Relaxed structures: amorphous Ge35As24S41

A learned potential made each cell by melting and quenching, and set its density. DFT then relaxed only the atoms.

A cell of the glass (As20Ge29S34), relaxed in r2SCAN-D3:
83
Lattice="12.8221 0 0 0 12.8221 0 0 0 12.8221" pbc="T T T"
Ge 1.421 9.482 0.099
Ge 5.672 9.11 0.3
S 6.62 3.038 0.422
S 9.963 4.672 0.453
S 0.37 2.014 0.581
As 11.068 8.35 0.876
S 2.443 7.601 1.344
Ge 8.652 3.105 1.374
S 9.658 1.104 1.5
As 7.66 9.695 1.735
Ge 9.705 6.455 1.836
As 7.358 7.235 2.003
As 0.679 4.705 2.196
Ge 4.124 8.823 2.256
Ge 0.943 10.716 2.257
As 3.087 1.418 2.442
Ge 5.911 3.261 2.545
S 3.21 10.864 2.59
S 4.406 4.884 2.875
Ge 0.979 6.933 3.105
Ge 12.255 8.865 3.064
As 0.019 0.072 3.229
Ge 11.335 3.892 3.274
S 5.138 1.388 3.421
S 7.946 3.643 3.423
Ge 2.545 3.664 3.387
S 10.553 6.093 3.85
As 2.089 0.413 4.488
Ge 4.138 8.052 4.638
S 9.455 0.325 4.993
S 2.222 6.925 4.971
S 7.331 9.792 5.055
Ge 11.339 9.643 5.226
Ge 11.455 12.102 5.176
S 12.188 3.02 5.357
Ge 1.632 2.62 5.541
S 3.837 10.029 5.662
S 5.603 6.868 5.797
Ge 9.13 9.448 6.319
Ge 5.84 10.529 6.581
S 6.051 12.749 6.616
As 0.271 8.892 6.835
Ge 8.303 0.055 6.93
S 8.329 3.735 6.891
As 1.354 11.188 6.86
S 4.504 3.511 7.021
S 12.39 12.571 7.179
S 8.778 7.467 7.26
S 12.084 5.824 7.477
Ge 11.535 3.562 7.633
Ge 4.914 7.373 7.897
Ge 6.414 3.989 8.035
S 8.939 10.979 7.967
Ge 1.201 2.976 8.055
As 8.801 2.094 8.404
As 2.583 6.8 8.412
Ge 10.616 7.132 8.492
Ge 3.135 4.398 8.602
S 11.825 9.041 8.717
As 5.425 9.677 8.856
S 6.334 6.001 9.048
As 2.96 10.473 9.121
S 6.858 2.443 9.579
S 1.352 1.129 9.662
As 3.585 0.058 9.789
S 9.881 6.406 10.501
Ge 10.958 11.805 10.498
S 0.089 4.385 10.587
S 10.738 1.415 10.769
As 4.326 4.622 10.773
As 3.139 6.865 10.81
As 8.208 7.934 10.902
Ge 1.19 2.691 11.45
S 8.868 11.423 11.603
As 12.522 8.174 11.686
As 3.589 10.016 11.666
S 3.657 12.311 11.96
S 3.267 3.094 12.105
Ge 1.082 5.989 12.072
As 6.572 6.836 12.485
Ge 9.077 9.497 12.61
S 12.046 11.679 12.69
Ge 11.304 0.937 12.814

A cell of the glass (As20Ge29S34), relaxed in r2SCAN-D3:
83
Lattice="12.8221 0 0 0 12.8221 0 0 0 12.8221" pbc="T T T"
S 9.65 3.326 0.215
S 0.826 11.9 0.326
Ge 0.376 1.45 0.404
Ge 1.717 5.725 0.533
As 11.101 8.849 0.451
S 3.784 6.689 0.553
Ge 3.261 3.706 0.697
Ge 9.924 1.528 1.498
As 0.445 9.334 1.632
S 6.302 11.7 1.588
S 2.472 1.632 1.694
As 10.023 10.72 1.715
Ge 6.052 9.418 1.766
As 7.626 5.237 2.21
S 11.966 1.659 2.377
As 10.095 5.729 2.39
S 4.674 3.941 2.539
Ge 3.925 6.712 2.84
S 3.876 9.279 2.76
As 12.179 11.172 2.921
As 0.789 5.595 2.969
S 8.344 1.462 3.071
As 0.109 7.85 3.533
Ge 3.498 2.379 3.595
Ge 7.606 8.617 3.614
S 6.593 6.54 3.801
Ge 8.095 3.525 3.976
As 10.439 7.812 3.964
As 10.458 4.318 4.406
As 4.982 0.672 4.569
As 11.333 10.102 5.007
S 9.636 11.54 5.025
Ge 3.919 9.512 5.053
Ge 1.769 6.154 5.172
As 6.353 9.847 5.33
Ge 6.255 2.589 5.59
As 2.697 3.745 5.638
Ge 2.169 11.388 5.661
As 10.268 6.271 5.932
S 3.459 7.406 5.948
S 3.677 0.308 6.34
S 4.775 4.211 6.259
S 12.669 1.671 6.61
S 9.313 2.131 6.681
Ge 12.662 6.418 6.778
Ge 9.009 11.426 7.18
Ge 6.9 8.683 7.345
S 6.988 12.363 7.263
Ge 1.357 3.008 7.632
S 6.993 6.433 7.694
As 7.362 1.741 7.753
S 8.995 9.321 7.878
Ge 10.954 1.463 8.044
S 2.081 10.82 7.97
S 12.676 8.241 8.174
S 0.3 4.888 8.36
Ge 9.91 4.75 8.712
S 10.519 12.188 8.668
Ge 2.34 8.593 8.823
S 5.481 9.104 9.096
Ge 1.005 12.478 9.182
Ge 5.709 6.897 9.465
S 3.782 5.784 9.584
As 4.561 3.616 9.691
S 3.176 0.611 9.831
S 11.168 2.687 9.896
S 10.028 6.837 9.854
As 2.289 2.673 9.957
S 8.061 4.235 10.193
Ge 12.305 7.437 10.458
S 6.421 12.731 10.908
Ge 8.98 2.206 11.064
S 2.124 9.171 11.095
Ge 0.734 10.916 11.14
S 11.499 9.706 11.174
S 6.545 6.736 11.555
Ge 8.853 5.965 11.739
S 8.055 9.69 11.936
Ge 4.424 0.481 12.04
As 5.066 3.015 12.019
Ge 5.83 9.01 12.029
Ge 7.556 11.777 12.543
As 9.92 12.443 12.798

A cell of the glass (As20Ge29S34), relaxed in r2SCAN-D3:
83
Lattice="12.8221 0 0 0 12.8221 0 0 0 12.8221" pbc="T T T"
As 12.255 7.121 0.01
Ge 11.182 1.963 0.131
S 8.633 10.024 0.151
S 11.452 12.626 0.392
Ge 8.139 7.757 0.49
As 12.197 9.549 0.537
S 9.13 2.739 0.655
Ge 2.938 9.965 0.653
S 5.822 8.261 1.253
S 12.324 3.158 1.644
S 2.06 8.009 1.811
Ge 10.311 4.107 1.958
Ge 10.904 6.471 2.035
S 3.659 3.379 2.261
S 6.783 4.942 2.251
Ge 4.377 6.532 2.256
Ge 9.03 12.589 2.374
S 6.551 1.1 2.534
S 1.476 12.438 2.494
S 9.158 7.644 2.623
Ge 5.697 3.126 3.06
S 11.749 9.934 3.513
S 12.298 6.077 3.786
S 4.665 11.13 3.849
Ge 2.426 8.989 3.882
Ge 12.589 11.995 3.91
As 10.824 0.841 4.047
Ge 2.143 2.844 3.981
S 9.464 3.791 4.123
S 8.282 11.154 4.168
Ge 2.77 12.328 4.337
Ge 6.047 9.059 4.446
Ge 7.448 5.351 4.465
S 4.215 7.551 4.499
Ge 6.096 0.159 4.711
S 3.73 1.331 5.097
S 6.162 3.509 5.199
Ge 11.169 4.74 5.252
S 2.609 4.751 5.369
Ge 11.467 9.272 5.634
Ge 9.663 12.204 5.588
As 9.551 7.728 5.746
S 1.1 11.893 5.751
As 0.81 8.108 5.905
S 12.35 3.037 6.088
S 6.095 9.348 6.785
S 11.06 11.038 6.902
Ge 1.133 4.362 6.959
S 8.414 0.394 7.129
Ge 4.895 5.702 7.135
As 10.412 5.968 7.188
Ge 12.789 6.495 7.549
Ge 7.917 8.263 7.576
As 1.933 9.272 7.774
As 5.466 1.853 8.159
As 3.583 7.509 8.44
S 1.938 3.195 8.657
Ge 4.114 3.846 8.735
Ge 6.835 6.127 8.851
Ge 7.989 11.874 8.92
S 8.796 9.767 9.076
As 3.888 0.375 9.269
As 0.31 8.174 9.343
As 10.905 1.261 9.406
S 8.24 4.357 9.403
Ge 5.627 11.524 9.661
S 12.11 12.223 9.769
Ge 7.114 2.433 9.921
As 4.929 9.057 9.856
As 2.11 6.777 10.344
As 8.779 0.64 10.67
As 6.77 7.715 10.79
S 11.809 2.688 10.958
S 4.191 4.098 11.032
S 10.447 7.347 11.46
As 10.398 9.689 11.627
Ge 3.479 8.275 11.72
Ge 0.528 12.705 11.691
As 4.255 0.729 11.761
As 5.719 2.717 11.939
S 0.997 10.274 11.93
S 5.781 11.845 11.896
As 5.215 6.669 12.406

A cell of the glass (As20Ge29S34), relaxed in r2SCAN-D3:
83
Lattice="12.8221 0 0 0 12.8221 0 0 0 12.8221" pbc="T T T"
Ge 10.001 11.442 0.546
S 11.502 7.519 0.668
Ge 11.885 9.699 0.973
Ge 4.918 10.524 1.02
S 3.436 12.324 1.145
S 8.759 5.651 1.469
As 6.529 3.721 1.589
S 6.557 1.464 1.721
S 12.043 2.445 1.823
Ge 10.063 7.206 2.329
As 3.463 6.397 2.466
Ge 4.617 0.952 2.625
S 9.818 12.545 2.601
S 3.165 2.603 2.65
S 5.513 7.237 2.803
S 8.836 8.998 2.811
Ge 11.754 0.614 3.13
As 8.479 4.06 3.076
Ge 4.634 4.27 3.092
As 0.833 11.736 3.223
S 12.44 9.826 3.265
Ge 5.206 9.456 3.481
S 2.842 9.357 3.607
S 11.213 6.327 4.013
Ge 9.916 10.135 4.529
S 4.885 12.77 4.554
Ge 7.318 12.518 4.801
As 7.565 5.299 5.1
S 11.059 1.34 5.16
As 5.53 3.904 5.4
S 1.994 1.211 5.596
Ge 10.673 7.798 5.616
Ge 1.462 11.875 5.639
S 0.499 4.3 5.668
S 2.527 6.54 5.696
Ge 2.485 8.748 5.744
S 7.572 10.284 5.946
Ge 0.053 2.165 6.089
As 9.059 3.959 6.646
As 0.018 8.81 6.562
As 3.467 10.748 6.726
S 7.317 0.96 6.801
Ge 4.276 5.577 6.791
As 12.253 11.213 6.857
S 5.616 7.261 7.24
Ge 10.261 6.003 7.318
Ge 0.709 4.398 7.904
Ge 8.339 10.786 7.966
As 9.077 0.334 8.076
S 12.718 2.3 8.297
As 4.2 1.22 8.607
Ge 7.617 4.138 8.7
S 12.032 5.834 8.775
As 2.889 5.171 8.87
S 8.903 7.033 8.903
Ge 12.4 8.876 9.057
Ge 9.839 9.091 9.065
Ge 2.582 10.856 9.057
Ge 6.524 6.441 9.243
S 6.505 10.25 9.197
As 0.149 11.323 9.209
Ge 6.351 2.133 9.517
S 3.081 8.741 9.988
Ge 3.42 3.06 10.064
As 8.037 0.558 10.388
S 9.207 4.173 10.39
As 4.009 12.373 10.403
Ge 1.055 8.212 11.058
S 9.477 9.646 11.207
S 12.774 3.032 11.279
S 5.338 3.247 11.254
Ge 7.256 9.932 11.287
As 8.868 2.465 11.803
As 2.196 0.193 11.983
S 1.474 6.204 11.982
As 2.046 2.712 12.102
S 6.371 8.057 12.075
S 11.686 12.595 12.208
Ge 4.202 8.687 12.273
Ge 11.3 1.902 12.554
S 1.086 9.839 12.59
As 3.636 6.297 12.699
S 6.625 11.526 12.715

A cell of the glass (As20Ge29S34), relaxed in r2SCAN-D3:
83
Lattice="12.8221 0 0 0 12.8221 0 0 0 12.8221" pbc="T T T"
S 3.475 7.977 0.228
Ge 4.185 11.56 0.215
S 11.707 12.369 0.154
S 8.291 6.029 0.305
Ge 10.007 0.901 0.651
As 2.597 0.718 0.906
S 12.665 7.076 1.303
Ge 10.742 8.249 1.345
Ge 7.979 12.406 1.384
S 11.264 4.022 1.895
As 3.451 2.735 2.03
Ge 3.594 8.814 2.229
S 4.876 10.684 2.168
As 8.924 6.884 2.288
S 7.502 8.604 2.598
Ge 10.218 2.23 2.718
S 10.908 10.008 2.746
Ge 8.696 10.466 2.952
As 1.51 12.746 3.026
S 1.589 9.396 3.101
As 1.235 2.374 3.226
Ge 7.035 1.105 3.258
S 8.216 3.021 3.34
S 4.46 7.229 3.519
Ge 4.689 1.704 3.79
S 1.258 5.752 4.321
As 3.544 12.374 4.432
S 11.287 1.274 4.452
Ge 1.422 7.967 4.842
As 10.553 4.792 4.98
S 7.222 0.341 5.395
Ge 8.137 11.159 5.381
As 3.8 8.106 5.548
As 1.876 2.459 5.625
Ge 4.159 3.443 5.642
As 10.005 8.11 5.551
Ge 12.698 5.269 6.014
As 10.728 2.563 6.24
As 12.366 8.795 6.285
Ge 4.058 5.833 6.494
S 9.478 6.115 6.478
As 2.671 0.389 6.585
S 10.026 11.382 6.582
S 6.257 5.963 6.834
S 0.708 12.149 6.792
As 7.03 9.5 6.94
As 0.213 3.171 7.207
S 5.026 2.566 7.551
As 9.452 9.433 7.622
As 12.262 6.898 7.768
Ge 6.426 4.2 8.164
S 2.642 9.136 8.166
S 8.462 3.475 8.362
S 2.967 5.429 8.458
Ge 1.652 7.239 8.594
As 5.823 10.883 8.715
Ge 0.575 12.328 9.047
Ge 4.645 8.741 9.527
S 11.906 1.028 9.619
S 8.887 6.899 9.619
Ge 2.431 2.15 9.925
S 12.404 10.5 9.897
S 2.548 12.616 9.986
S 5.993 5.099 10.19
Ge 8.425 4.688 10.432
As 7.397 10.649 10.652
Ge 6.459 1.657 10.825
Ge 10.729 12.115 10.815
S 1.099 7.485 10.869
S 11.288 4.833 11.255
S 4.207 2.174 11.485
Ge 3.283 9.761 11.532
Ge 8.537 7.685 11.627
S 6.65 8.871 11.831
Ge 0.738 9.648 11.879
Ge 0.948 2.394 12.055
S 10.285 9 12.125
Ge 0.141 5.906 12.223
As 6.421 12.311 12.208
Ge 5.264 4.19 12.383
S 7.098 2.775 12.738
Ge 11.359 3.01 12.686
S 1.789 4.498 12.679

A cell of the glass (As20Ge29S34), relaxed in r2SCAN-D3:
83
Lattice="12.8221 0 0 0 12.8221 0 0 0 12.8221" pbc="T T T"
Ge 10.387 6.099 0.308
Ge 2.562 10.576 0.33
As 1.826 5.568 0.367
Ge 6.458 8.56 0.366
As 0.084 10.317 0.645
S 0.837 1.895 0.656
As 9.529 10.429 0.654
S 4.408 2.817 0.924
As 7.131 10.972 1.047
Ge 7.558 0.729 1.583
S 9.763 1.179 1.749
S 10.956 5.046 2.189
S 6.022 7.363 2.214
As 2.798 12.122 2.245
Ge 9.795 3.21 2.625
As 0.416 11.773 2.784
S 7.832 4.156 3.013
S 12.332 7.844 3.004
As 4.117 2.486 3.192
Ge 6.613 2.273 3.343
S 1.165 4.647 3.442
Ge 3.558 5.006 3.393
Ge 7.433 10.302 3.382
As 7.836 7.844 3.5
S 2.797 8.678 3.7
Ge 0.61 9.546 3.826
Ge 3.695 10.777 4.023
S 9.124 11.51 4.301
S 11.075 2.439 4.418
Ge 0.827 2.611 4.569
Ge 12.636 6.21 4.749
S 5.768 11.07 4.685
S 6.542 7.453 5.294
As 7.364 1.509 5.611
Ge 2.139 7.205 5.654
S 3.733 5.497 5.798
S 2.757 11.833 5.762
S 0.052 9.504 6.036
Ge 9.543 2.659 6.058
S 9.584 4.913 6.33
S 9.862 8.53 6.323
Ge 9.319 10.747 6.405
As 6.247 3.464 6.593
As 4.209 2.012 6.667
S 0.6 3.548 6.705
Ge 7.734 8.264 6.982
Ge 1.959 10.175 6.975
Ge 2.729 3.873 7.101
S 3.227 8.384 7.224
S 10.892 12.119 7.291
S 7.479 10.403 7.627
As 10.417 1.42 8.022
Ge 8.499 5.129 8.271
S 12.529 6.646 8.281
S 7.004 6.829 8.499
S 5.005 12.21 8.721
As 8.156 1.081 8.917
S 1.455 11.022 8.933
As 4.69 1.566 9.035
As 7.042 3.298 8.975
S 2.946 4.546 9.216
Ge 12.168 8.69 9.289
S 0.768 1.646 9.711
As 12.207 4.94 9.71
Ge 3.481 11.172 9.898
Ge 9.943 5.729 10.09
S 4.623 9.328 10.226
Ge 2.715 2.528 10.266
S 9.931 8.049 10.347
As 9.781 11.435 11.249
Ge 8.997 1 11.262
As 2.713 6.878 11.279
As 0.605 8.191 11.445
As 12.24 11.583 11.414
S 10.739 2.427 11.504
Ge 12.568 1.17 11.656
S 3.101 12.275 11.758
S 8.852 4.961 11.893
Ge 12.571 5.999 11.931
S 7.137 1.617 12.311
Ge 4.049 8.651 12.316
Ge 8.979 8.126 12.528
Ge 2.473 3.237 12.691
